Relaxed structures from a DFT study of interstitial Cu at the quadruple Shockley stacking fault (4,4) on (0001) in SiC (P63mc); 4H polytype

They can include metastable forms, forms that only their symmetry keeps from distorting, and reference structures, such as a clean host or a free molecule. Many lattices were held, and may come from another functional. Learned potentials proposed many of the starting structures, and made any amorphous part.

A periodic cell with the fault and a point defect at one site (144 C, 1 Cu and 144 Si atoms, charge +1), relaxed in r2SCAN:
289
Lattice="9.2277 -5.3276 0 0 10.6552 0 0 0 30.1986" pbc="T T T"
Si 4.615 -2.665 0.013
Si 7.69 -2.665 0.012
Si 0.001 -0.001 0.012
Si 3.077 -0.001 0.013
Si 6.152 -0.001 0.012
Si 1.539 2.663 0.012
Si 4.615 2.663 0.012
Si 7.69 2.663 0.012
Si 0.001 5.326 0.012
Si 3.077 5.327 0.012
Si 6.152 5.326 0.012
Si 1.539 7.99 0.012
C 4.614 -2.665 1.903
C 7.69 -2.665 1.903
C 0 -0.001 1.903
C 3.076 -0.001 1.903
C 6.152 -0.001 1.903
C 1.538 2.663 1.903
C 4.614 2.663 1.903
C 7.69 2.663 1.903
C 0 5.326 1.903
C 3.076 5.327 1.903
C 6.152 5.326 1.903
C 1.538 7.99 1.903
Si 6.152 -3.553 2.525
Si 1.538 -0.889 2.525
Si 4.614 -0.889 2.525
Si 7.69 -0.889 2.525
Si 0 1.775 2.525
Si 3.076 1.775 2.525
Si 6.152 1.775 2.525
Si 1.538 4.439 2.525
Si 4.614 4.439 2.525
Si 7.69 4.439 2.525
Si 0 7.102 2.525
Si 3.076 7.102 2.525
C 4.614 -0.889 4.411
C 7.69 -0.889 4.411
C 0 1.775 4.411
C 3.076 1.775 4.411
C 6.152 1.775 4.411
C 1.538 4.439 4.411
C 4.614 4.439 4.411
C 7.69 4.438 4.411
C 0 7.102 4.411
C 3.076 7.102 4.411
C 6.152 7.102 4.411
C 1.538 9.766 4.411
Si 6.152 -1.777 5.038
Si 1.538 0.887 5.037
Si 4.614 0.887 5.038
Si 7.69 0.887 5.038
Si 0 3.551 5.038
Si 3.076 3.551 5.038
Si 6.152 3.551 5.038
Si 1.538 6.215 5.038
Si 4.614 6.214 5.038
Si 7.69 6.214 5.037
Si 0 8.878 5.037
Si 3.076 8.878 5.038
C 7.69 -4.441 6.931
C 3.076 -1.777 6.932
C 6.152 -1.777 6.932
C 1.538 0.887 6.931
C 4.614 0.887 6.932
C 7.69 0.887 6.932
C 0 3.551 6.932
C 3.076 3.551 6.932
C 6.152 3.55 6.932
C 1.538 6.215 6.932
C 4.614 6.214 6.932
C 0 8.879 6.931
Si 6.153 -3.553 7.549
Si 1.538 -0.889 7.549
Si 0 1.775 7.549
Si 3.075 1.774 7.549
Si 7.69 4.438 7.549
Si 0 7.103 7.549
Si 4.614 -0.889 7.55
Si 7.69 -0.888 7.55
Si 6.151 1.774 7.55
Si 1.538 4.439 7.55
Si 4.613 4.438 7.55
Si 3.077 7.102 7.55
C 6.154 -3.554 9.439
C 1.538 -0.889 9.441
C 4.615 -0.89 9.442
C 7.69 -0.887 9.441
C 0 1.776 9.44
C 3.074 1.774 9.439
C 6.151 1.775 9.442
C 1.538 4.441 9.442
C 4.613 4.438 9.442
C 7.69 4.439 9.441
C 0 7.105 9.439
C 3.078 7.102 9.441
Si 4.618 -2.667 10.058
Si 7.69 -2.663 10.058
Si 0 -0.001 10.058
Si 3.077 -0.002 10.058
Si 6.152 -0.001 10.062
Si 1.538 2.665 10.058
Si 4.61 2.661 10.058
Si 7.689 2.663 10.058
Si 0 5.331 10.058
Si 3.076 5.327 10.062
Si 6.151 5.326 10.058
Si 1.539 7.99 10.058
C 4.623 -2.669 11.951
C 7.692 -2.661 11.952
C 0.001 -0.001 11.953
C 3.078 -0.004 11.952
C 6.152 0 11.958
C 1.537 2.667 11.952
C 4.606 2.659 11.951
C 7.686 2.663 11.952
C 0.001 5.337 11.951
C 3.076 5.327 11.958
C 6.15 5.324 11.952
C 1.542 7.991 11.952
Si 7.687 -4.438 12.561
Si 3.089 -1.783 12.557
Si 6.155 -1.776 12.576
Si 1.542 0.889 12.561
Si 4.614 0.885 12.576
Si 7.688 0.889 12.576
Si 6.14 3.544 12.557
Si 0.001 3.565 12.557
Si 3.074 3.552 12.576
Si 1.54 6.217 12.576
Si 4.615 6.212 12.576
Si 0.001 8.875 12.561
C 3.115 -1.798 14.449
C 6.114 3.529 14.449
C 0.001 3.596 14.449
C 7.68 -4.434 14.458
C 6.159 -1.776 14.472
C 1.55 0.894 14.458
C 4.612 0.882 14.472
C 7.687 0.893 14.472
C 3.07 3.552 14.472
C 1.543 6.22 14.472
C 4.617 6.209 14.472
C 0.001 8.866 14.458
Si 1.607 -0.928 15.04
Si 0.001 1.854 15.039
Si 7.622 4.4 15.039
Si 6.146 -3.549 15.1
Si 4.629 -0.89 15.104
Si 7.685 -0.876 15.105
Si 3.083 1.779 15.1
Si 6.144 1.764 15.105
Si 4.601 4.438 15.104
Si 1.545 4.452 15.104
Si 0.001 7.096 15.1
Si 3.085 7.092 15.105
Cu 0 -0.001 16.409
C 6.125 -3.536 17
C 1.604 -0.926 17.025
C 4.62 -0.888 17.001
C 7.688 -0.884 17.001
C 3.105 1.792 17
C 6.15 1.771 17.001
C 0.002 1.851 17.025
C 1.542 4.444 17.001
C 4.609 4.44 17.001
C 7.625 4.401 17.026
C 0.001 7.071 17
C 3.079 7.098 17.001
Si 3.111 -1.796 17.647
Si 6.152 -1.764 17.636
Si 4.626 0.882 17.636
Si 7.68 0.881 17.636
Si 6.119 3.532 17.647
Si 0.001 3.59 17.647
Si 3.078 3.564 17.636
Si 1.55 6.208 17.636
Si 4.604 6.21 17.636
Si 7.601 -4.388 17.704
Si 1.629 0.94 17.703
Si 0.001 8.775 17.704
C 7.683 -4.436 19.549
C 3.084 -1.78 19.526
C 6.154 -1.775 19.52
C 1.547 0.892 19.549
C 4.615 0.886 19.52
C 7.689 0.888 19.52
C 6.146 3.547 19.527
C 0.001 3.559 19.527
C 3.076 3.553 19.52
C 1.541 6.216 19.52
C 4.615 6.213 19.52
C 0.001 8.87 19.549
Si 4.621 -2.667 20.16
Si 7.691 -2.651 20.168
Si 0.001 0 20.163
Si 3.089 -0.007 20.168
Si 6.153 0 20.157
Si 1.539 2.677 20.168
Si 4.609 2.66 20.16
Si 7.679 2.656 20.168
Si 0.001 5.334 20.16
Si 3.077 5.327 20.157
Si 6.141 5.321 20.168
Si 1.551 7.984 20.168
C 4.618 -2.666 22.039
C 7.691 -2.661 22.042
C 0.001 0 22.038
C 3.08 -0.002 22.042
C 6.153 0 22.037
C 1.539 2.666 22.042
C 4.612 2.662 22.039
C 7.688 2.662 22.042
C 0.001 5.33 22.039
C 3.077 5.327 22.037
C 6.15 5.325 22.042
C 1.542 7.99 22.042
Si 6.153 -3.552 22.673
Si 1.541 -0.889 22.672
Si 4.618 -0.89 22.672
Si 7.691 -0.885 22.672
Si 0.001 1.777 22.672
Si 3.077 1.775 22.673
Si 6.15 1.774 22.672
Si 1.539 4.442 22.672
Si 4.612 4.438 22.672
Si 7.689 4.438 22.672
Si 0.001 7.104 22.673
Si 3.08 7.102 22.672
C 6.153 -3.552 24.551
C 1.539 -0.888 24.55
C 4.616 -0.889 24.55
C 7.691 -0.887 24.551
C 0.001 1.775 24.55
C 3.076 1.775 24.551
C 6.152 1.775 24.55
C 1.539 4.44 24.55
C 4.614 4.439 24.55
C 7.691 4.439 24.55
C 0.001 7.104 24.551
C 3.078 7.103 24.55
Si 7.691 -4.44 25.185
Si 3.077 -1.777 25.185
Si 6.153 -1.776 25.186
Si 1.539 0.887 25.185
Si 4.614 0.887 25.186
Si 7.69 0.888 25.186
Si 0.001 3.552 25.185
Si 3.076 3.551 25.186
Si 6.152 3.551 25.185
Si 1.539 6.216 25.186
Si 4.615 6.215 25.186
Si 0.001 8.879 25.185
C 7.691 -4.44 27.072
C 3.077 -1.776 27.071
C 6.153 -1.777 27.072
C 1.539 0.887 27.072
C 4.615 0.887 27.072
C 7.69 0.888 27.072
C 0.001 3.551 27.071
C 3.076 3.551 27.072
C 6.153 3.551 27.071
C 1.539 6.215 27.072
C 4.615 6.215 27.072
C 0.001 8.879 27.072
Si 6.153 -3.552 27.698
Si 1.539 -0.889 27.698
Si 4.615 -0.889 27.698
Si 7.691 -0.889 27.698
Si 0.001 1.775 27.698
Si 3.077 1.775 27.698
Si 6.152 1.775 27.698
Si 1.539 4.439 27.698
Si 4.615 4.439 27.698
Si 7.69 4.439 27.698
Si 0.001 7.103 27.698
Si 3.077 7.103 27.698
C 6.152 -3.553 29.58
C 1.539 -0.889 29.58
C 4.615 -0.889 29.58
C 7.69 -0.889 29.58
C 0.001 1.775 29.58
C 3.077 1.775 29.58
C 6.152 1.775 29.58
C 1.539 4.439 29.58
C 4.615 4.439 29.58
C 7.69 4.439 29.58
C 0.001 7.102 29.58
C 3.077 7.102 29.58

A periodic cell with the fault and a point defect at one site (144 C, 1 Cu and 144 Si atoms, charge +1), relaxed in r2SCAN:
289
Lattice="9.2277 -5.3276 0 0 10.6552 0 0 0 30.1986" pbc="T T T"
Si 7.684 -2.66 0.001
Si 6.166 -0.001 0.004
Si 9.222 0.013 0.005
Si 4.621 2.668 0
Si 7.682 2.652 0.005
Si 3.082 5.34 0.004
Si 6.138 5.326 0.005
Si 1.539 7.984 0.001
Si 4.622 7.98 0.005
Cu 1.538 0.888 1.3
C 7.663 -2.648 1.9
C 3.141 -0.037 1.926
C 6.158 0.001 1.901
C 9.226 0.005 1.901
C 1.539 2.739 1.926
C 4.642 2.68 1.9
C 7.688 2.659 1.901
C 3.08 5.333 1.901
C 6.147 5.328 1.901
C 9.163 5.291 1.926
C 1.539 7.96 1.9
C 4.617 7.987 1.901
Si 4.648 -0.907 2.547
Si 7.69 -0.875 2.536
Si 6.164 1.771 2.536
Si 9.218 1.769 2.536
Si 7.657 4.421 2.547
Si 1.539 4.479 2.547
Si 4.616 4.452 2.536
Si 3.087 7.097 2.536
Si 6.142 7.098 2.536
Si 9.139 -3.5 2.603
Si 3.166 1.828 2.602
Si 1.539 9.665 2.603
C 6.153 -3.553 4.42
C 9.221 -3.547 4.448
C 4.622 -0.891 4.426
C 7.692 -0.886 4.42
C 3.085 1.781 4.448
C 6.153 1.774 4.42
C 1.539 4.448 4.426
C 4.613 4.441 4.42
C 7.684 4.436 4.426
C 0 7.105 4.42
C 3.079 7.105 4.42
C 1.539 9.759 4.448
Si 3.089 -1.782 5.072
Si 6.158 -1.778 5.064
Si 1.539 0.889 5.066
Si 4.627 0.882 5.072
Si 7.691 0.889 5.062
Si 6.147 3.549 5.064
Si 9.217 3.545 5.072
Si 0.001 3.566 5.072
Si 3.077 3.566 5.072
Si 1.539 6.222 5.064
Si 4.615 6.216 5.062
Si 7.679 6.209 5.072
C 6.156 -1.776 6.949
C 1.539 0.889 6.947
C 7.691 0.889 6.947
C 6.15 3.551 6.949
C 1.539 6.219 6.949
C 4.615 6.217 6.947
C 3.08 -1.776 6.952
C 4.617 0.887 6.953
C 0.002 3.556 6.952
C 3.076 3.556 6.953
C 9.226 3.552 6.953
C 7.688 6.214 6.953
Si 6.152 -3.551 7.582
Si 1.539 -0.888 7.58
Si 4.618 -0.889 7.583
Si 7.691 -0.886 7.582
Si 0 1.777 7.58
Si 3.078 1.777 7.58
Si 6.154 1.776 7.582
Si 1.539 4.444 7.583
Si 4.615 4.442 7.582
Si 7.688 4.439 7.583
Si 0 7.104 7.581
Si 3.078 7.104 7.582
C 6.152 -3.551 9.46
C 1.539 -0.887 9.458
C 4.615 -0.888 9.46
C 7.69 -0.887 9.46
C 0.001 1.777 9.458
C 3.077 1.777 9.458
C 6.153 1.776 9.46
C 1.539 4.441 9.461
C 4.615 4.441 9.46
C 7.69 4.44 9.46
C 0 7.104 9.46
C 3.077 7.104 9.46
Si 4.615 -2.663 10.091
Si 7.69 -2.663 10.09
Si 0 0 10.089
Si 3.077 0.001 10.089
Si 6.153 0.001 10.091
Si 1.539 2.665 10.09
Si 4.615 2.664 10.09
Si 7.691 2.664 10.091
Si 0.001 5.328 10.091
Si 3.077 5.329 10.091
Si 6.152 5.328 10.091
Si 1.539 7.992 10.09
C 4.614 -2.663 11.971
C 7.69 -2.663 11.97
C 0.001 0.001 11.97
C 3.076 0.001 11.97
C 6.152 0 11.971
C 1.538 2.664 11.971
C 4.614 2.664 11.971
C 7.69 2.664 11.972
C 0 5.328 11.971
C 3.076 5.328 11.971
C 6.152 5.328 11.971
C 1.538 7.992 11.97
Si 7.69 -4.439 12.598
Si 3.076 -1.775 12.599
Si 6.152 -1.775 12.599
Si 1.538 0.888 12.598
Si 4.614 0.888 12.599
Si 7.69 0.888 12.599
Si 0 3.552 12.599
Si 3.076 3.552 12.599
Si 6.152 3.552 12.599
Si 1.538 6.216 12.599
Si 4.614 6.216 12.599
Si 0.001 8.88 12.599
C 7.69 -4.439 14.481
C 3.076 -1.775 14.481
C 6.152 -1.775 14.481
C 1.538 0.889 14.481
C 4.614 0.889 14.481
C 7.69 0.889 14.481
C 0 3.552 14.481
C 3.076 3.552 14.481
C 6.152 3.552 14.481
C 1.538 6.217 14.481
C 4.614 6.216 14.481
C 0 8.88 14.481
Si 6.152 -3.551 15.111
Si 1.538 -0.887 15.112
Si 4.614 -0.887 15.111
Si 7.69 -0.887 15.111
Si 0 1.777 15.112
Si 3.076 1.777 15.112
Si 6.152 1.777 15.111
Si 1.538 4.441 15.111
Si 4.614 4.44 15.112
Si 7.69 4.44 15.111
Si 0 7.104 15.111
Si 3.076 7.104 15.111
C 6.151 -3.551 17.002
C 1.537 -0.887 17.002
C 4.613 -0.887 17.001
C 7.689 -0.888 17.002
C -0.001 1.776 17.002
C 3.075 1.776 17.002
C 6.151 1.776 17.002
C 1.537 4.44 17.002
C 4.613 4.44 17.002
C 7.689 4.44 17.002
C -0.001 7.104 17.002
C 3.075 7.104 17.002
Si 7.689 -4.439 17.624
Si 3.075 -1.776 17.624
Si 6.151 -1.776 17.623
Si 1.537 0.888 17.624
Si 4.613 0.888 17.624
Si 7.689 0.888 17.624
Si -0.001 3.552 17.624
Si 3.075 3.552 17.624
Si 6.151 3.552 17.624
Si 1.537 6.216 17.624
Si 4.613 6.216 17.624
Si -0.001 8.88 17.624
C 7.689 -4.44 19.511
C 3.075 -1.776 19.511
C 6.151 -1.776 19.51
C 9.227 -1.776 19.511
C 1.537 0.888 19.511
C 4.613 0.888 19.511
C 7.689 0.888 19.51
C 3.075 3.552 19.511
C 6.151 3.552 19.51
C 1.537 6.216 19.51
C 4.613 6.216 19.51
C -0.001 8.88 19.511
Si 9.227 -5.328 20.134
Si 4.613 -2.664 20.132
Si 7.689 -2.664 20.133
Si 3.075 0 20.134
Si 6.151 0 20.133
Si 1.537 2.664 20.134
Si 4.613 2.664 20.133
Si 7.689 2.664 20.133
Si -0.001 5.328 20.133
Si 3.075 5.328 20.133
Si 6.151 5.328 20.133
Si 1.537 7.991 20.133
C 4.613 -2.664 22.022
C 7.689 -2.664 22.023
C -0.001 0 22.024
C 3.075 0 22.023
C 6.151 0 22.022
C 1.537 2.664 22.023
C 4.613 2.664 22.023
C 7.689 2.664 22.022
C -0.001 5.327 22.022
C 3.075 5.327 22.022
C 6.151 5.327 22.022
C 1.537 7.991 22.023
Si 9.227 -3.552 22.642
Si 4.614 -0.889 22.642
Si 7.689 -0.888 22.642
Si 3.076 1.776 22.643
Si 6.152 1.775 22.642
Si 9.226 1.775 22.642
Si 1.537 4.44 22.642
Si 4.613 4.44 22.642
Si 7.688 4.439 22.642
Si 3.076 7.103 22.642
Si 6.151 7.103 22.641
Si 1.537 9.767 22.643
C 4.615 -0.889 24.534
C 7.69 -0.887 24.532
C -0.001 1.776 24.534
C 3.076 1.776 24.534
C 6.152 1.775 24.532
C 9.226 1.775 24.533
C 1.538 4.441 24.534
C 4.613 4.44 24.533
C 7.688 4.439 24.534
C 3.077 7.103 24.533
C 6.151 7.102 24.532
C 1.538 9.766 24.534
Si 3.077 -1.777 25.155
Si 6.155 -1.778 25.155
Si 1.538 0.888 25.155
Si 4.615 0.887 25.155
Si 7.69 0.887 25.159
Si 6.148 3.549 25.155
Si 0 3.553 25.155
Si 3.076 3.553 25.155
Si 9.226 3.55 25.155
Si 1.538 6.219 25.155
Si 4.614 6.215 25.159
Si 7.688 6.215 25.155
C 3.08 -1.777 27.053
C 6.16 -1.781 27.051
C 1.538 0.888 27.055
C 4.616 0.885 27.053
C 7.69 0.888 27.059
C 6.144 3.547 27.051
C 0.002 3.555 27.053
C 3.074 3.555 27.053
C 9.224 3.551 27.053
C 1.538 6.225 27.051
C 4.614 6.215 27.059
C 7.688 6.212 27.053
Si 9.224 -3.55 27.659
Si 4.626 -0.895 27.655
Si 7.692 -0.888 27.675
Si 3.08 1.778 27.659
Si 6.151 1.773 27.675
Si 9.226 1.777 27.675
Si 4.611 4.44 27.675
Si 7.678 4.433 27.655
Si 1.538 4.453 27.656
Si 3.078 7.105 27.675
Si 6.153 7.101 27.675
Si 1.538 9.763 27.659
C 4.653 -0.91 29.547
C 7.651 4.417 29.547
C 1.539 4.485 29.547
C 9.217 -3.545 29.556
C 7.697 -0.887 29.571
C 3.088 1.782 29.555
C 6.15 1.77 29.571
C 9.225 1.781 29.571
C 4.608 4.44 29.571
C 3.08 7.109 29.571
C 6.155 7.098 29.571
C 1.538 9.755 29.556
Si 3.146 -0.04 30.138
Si 1.539 2.744 30.138
Si 9.158 5.287 30.137

A periodic cell with the fault and a point defect at one site (144 C, 1 Cu and 144 Si atoms, charge +1), relaxed in r2SCAN:
289
Lattice="9.2277 -5.3276 0 0 10.6552 0 0 0 30.1986" pbc="T T T"
Si 4.615 -2.665 0.018
Si 7.691 -2.665 0.018
Si 0.001 -0.001 0.018
Si 3.077 -0.001 0.017
Si 6.153 -0.001 0.018
Si 1.539 2.663 0.018
Si 4.615 2.663 0.018
Si 7.691 2.663 0.018
Si 0.001 5.327 0.018
Si 3.077 5.327 0.018
Si 6.153 5.327 0.018
Si 1.539 7.991 0.018
C 4.615 -2.665 1.906
C 7.691 -2.665 1.906
C 0.001 -0.001 1.906
C 3.077 -0.001 1.906
C 6.153 -0.001 1.906
C 1.539 2.663 1.906
C 4.615 2.663 1.906
C 7.691 2.663 1.906
C 0.001 5.327 1.906
C 3.077 5.327 1.906
C 6.153 5.327 1.906
C 1.539 7.991 1.906
Si 6.153 -3.553 2.53
Si 1.539 -0.889 2.53
Si 4.615 -0.889 2.53
Si 7.691 -0.889 2.53
Si 0.001 1.775 2.53
Si 3.077 1.775 2.53
Si 6.153 1.775 2.53
Si 1.539 4.439 2.53
Si 4.615 4.439 2.53
Si 7.691 4.439 2.53
Si 0.001 7.102 2.53
Si 3.077 7.103 2.53
C 6.153 -3.553 4.414
C 1.539 -0.889 4.414
C 4.615 -0.889 4.414
C 7.691 -0.889 4.414
C 0.001 1.775 4.414
C 3.077 1.775 4.414
C 6.153 1.775 4.414
C 1.539 4.439 4.414
C 4.615 4.439 4.414
C 7.691 4.439 4.414
C 0.001 7.103 4.414
C 3.077 7.103 4.414
Si 7.691 -4.44 5.042
Si 3.077 -1.777 5.042
Si 6.153 -1.777 5.042
Si 1.539 0.887 5.042
Si 4.615 0.887 5.042
Si 7.691 0.887 5.042
Si 0.001 3.551 5.042
Si 3.077 3.551 5.042
Si 6.153 3.551 5.042
Si 1.539 6.215 5.042
Si 4.615 6.215 5.042
Si 0.001 8.879 5.042
C 7.69 -4.44 6.935
C 3.077 -1.776 6.935
C 6.153 -1.776 6.935
C 1.539 0.887 6.935
C 4.614 0.887 6.935
C 7.69 0.887 6.935
C 0.001 3.551 6.935
C 3.077 3.551 6.935
C 6.152 3.551 6.935
C 1.539 6.215 6.935
C 4.614 6.215 6.935
C 0.001 8.879 6.935
Si 6.152 -3.552 7.554
Si 1.538 -0.888 7.554
Si 4.615 -0.888 7.554
Si 7.691 -0.889 7.554
Si 0.001 1.775 7.554
Si 3.077 1.775 7.554
Si 6.152 1.775 7.554
Si 1.539 4.439 7.554
Si 4.614 4.439 7.554
Si 7.69 4.439 7.554
Si 0.001 7.103 7.554
Si 3.077 7.103 7.554
C 6.152 -3.552 9.443
C 1.538 -0.888 9.443
C 4.614 -0.888 9.443
C 7.691 -0.889 9.443
C 0.001 1.775 9.443
C 3.076 1.775 9.444
C 6.152 1.775 9.443
C 1.539 4.439 9.443
C 4.614 4.439 9.443
C 7.69 4.439 9.443
C 0 7.103 9.443
C 3.076 7.104 9.443
Si 4.615 -2.664 10.063
Si 7.69 -2.665 10.063
Si 3.076 -0.001 10.063
Si 6.153 -0.001 10.063
Si 1.538 2.663 10.063
Si 4.614 2.663 10.063
Si 7.69 2.663 10.063
Si 0.001 5.327 10.063
Si 3.076 5.328 10.063
Si 6.152 5.327 10.063
Si 1.538 7.991 10.063
Si 0 10.654 10.063
C 4.615 -2.664 11.955
C 7.69 -2.665 11.955
C 3.076 -0.001 11.956
C 6.154 -0.002 11.954
C 1.538 2.663 11.956
C 4.614 2.663 11.956
C 7.69 2.662 11.955
C 0.001 5.327 11.955
C 3.076 5.33 11.954
C 6.151 5.327 11.955
C 9.226 5.326 11.954
C 1.537 7.992 11.955
Si 6.154 -1.778 12.573
Si 1.535 0.886 12.569
Si 4.617 0.886 12.569
Si 7.692 0.886 12.573
Si -0.001 3.552 12.571
Si 3.076 3.555 12.569
Si 6.153 3.552 12.571
Si 9.226 3.55 12.573
Si 1.538 6.217 12.573
Si 4.614 6.217 12.573
Si 7.688 6.214 12.573
Si 3.076 8.877 12.571
C 6.155 -1.779 14.467
C 9.225 -1.775 14.465
C 1.534 0.884 14.463
C 4.619 0.884 14.463
C 7.693 0.886 14.467
C 9.225 3.549 14.467
C 3.076 3.557 14.463
C 6.155 3.553 14.465
C 1.538 6.218 14.467
C 4.614 6.218 14.467
C 7.687 6.214 14.467
C 3.076 8.875 14.465
Si 6.152 -3.553 15.095
Si 9.22 -3.549 15.081
Si 4.616 -0.898 15.081
Si 7.689 -0.888 15.095
Si 3.076 1.775 15.056
Si 6.161 1.778 15.081
Si 1.531 4.445 15.081
Si 4.621 4.445 15.081
Si 7.691 4.44 15.095
Si 0 7.103 15.095
Si 3.076 7.101 15.094
Si 1.537 9.758 15.081
C 3.076 1.775 16.922
C 6.152 -3.553 16.995
C 9.202 -3.545 16.982
C 4.621 -0.915 16.982
C 7.69 -0.889 16.996
C 6.178 1.782 16.983
C 7.69 4.439 16.996
C 1.519 4.458 16.982
C 4.634 4.458 16.982
C 0 7.103 16.995
C 3.076 7.102 16.996
C 1.532 9.74 16.982
Si 6.163 -1.788 17.625
Si 9.223 -1.774 17.62
Si 1.457 0.84 17.551
Si 4.696 0.84 17.551
Si 7.705 0.883 17.625
Si 9.218 3.54 17.625
Si 3.076 3.646 17.551
Si 6.157 3.554 17.62
Si 1.534 6.229 17.625
Si 4.618 6.229 17.625
Si 7.676 6.211 17.625
Si 3.076 8.873 17.62
Cu 3.077 1.776 18.898
C 6.155 -1.782 19.515
C 9.203 -1.762 19.512
C 1.472 0.848 19.541
C 4.682 0.848 19.541
C 7.696 0.888 19.515
C 9.226 3.546 19.515
C 3.076 3.629 19.542
C 6.178 3.565 19.512
C 1.535 6.219 19.515
C 4.618 6.219 19.515
C 7.685 6.215 19.515
C 3.077 8.849 19.512
Si 7.679 -2.67 20.151
Si 3.077 -0.1 20.219
Si 6.185 -0.02 20.163
Si 1.453 2.712 20.219
Si 4.7 2.712 20.219
Si 7.701 2.657 20.151
Si 0 5.339 20.151
Si 6.153 5.339 20.151
Si 9.196 5.308 20.162
Si 3.077 5.364 20.163
Si 1.528 7.984 20.151
Si 4.625 7.984 20.151
C 4.616 -2.664 22.035
C 7.691 -2.667 22.035
C 6.16 -0.005 22.043
C 7.69 2.661 22.035
C 0.002 5.327 22.035
C 3.077 5.335 22.043
C 6.151 5.327 22.035
C 9.221 5.322 22.043
C 1.537 7.992 22.035
C 3.077 -0.009 22.066
C 1.532 2.667 22.066
C 4.621 2.667 22.066
Si 6.153 -3.553 22.671
Si 9.217 -3.56 22.682
Si 4.626 -0.895 22.683
Si 7.696 -0.892 22.675
Si 3.077 1.775 22.678
Si 6.164 1.768 22.683
Si 7.685 4.435 22.675
Si 1.539 4.452 22.682
Si 4.614 4.452 22.682
Si 0.001 7.102 22.671
Si 3.077 7.109 22.675
Si 1.527 9.76 22.682
C 6.153 -3.553 24.551
C 9.226 -3.555 24.557
C 4.618 -0.89 24.557
C 7.693 -0.891 24.553
C 3.077 1.775 24.553
C 6.155 1.773 24.557
C 1.539 4.442 24.557
C 4.615 4.442 24.557
C 7.688 4.437 24.553
C 0.001 7.102 24.551
C 3.077 7.105 24.553
C 1.536 9.765 24.557
Si 3.077 -1.776 25.192
Si 6.155 -1.778 25.191
Si 1.537 0.886 25.191
Si 4.616 0.886 25.191
Si 7.693 0.885 25.191
Si 9.226 3.549 25.191
Si 0.001 3.55 25.191
Si 3.077 3.552 25.191
Si 6.152 3.55 25.192
Si 1.539 6.218 25.191
Si 4.614 6.218 25.191
Si 7.688 6.213 25.191
C 3.077 -1.776 27.076
C 6.154 -1.777 27.076
C 1.539 0.887 27.075
C 4.615 0.887 27.075
C 7.692 0.886 27.076
C 0.001 3.55 27.076
C 3.077 3.551 27.075
C 6.152 3.55 27.076
C 1.539 6.216 27.076
C 4.615 6.216 27.076
C 7.69 6.214 27.076
C 0 8.878 27.076
Si 6.153 -3.553 27.704
Si 1.538 -0.889 27.703
Si 4.615 -0.889 27.703
Si 7.691 -0.889 27.704
Si 0.001 1.775 27.703
Si 3.077 1.775 27.703
Si 6.153 1.775 27.703
Si 1.539 4.439 27.703
Si 4.615 4.439 27.703
Si 7.69 4.438 27.704
Si 0.001 7.102 27.704
Si 3.077 7.103 27.704
C 6.153 -3.553 29.584
C 1.539 -0.889 29.583
C 4.615 -0.889 29.583
C 7.691 -0.889 29.584
C 0.001 1.775 29.583
C 3.077 1.775 29.583
C 6.153 1.775 29.583
C 1.539 4.439 29.583
C 4.615 4.439 29.583
C 7.69 4.439 29.584
C 0.001 7.103 29.584
C 3.077 7.103 29.584
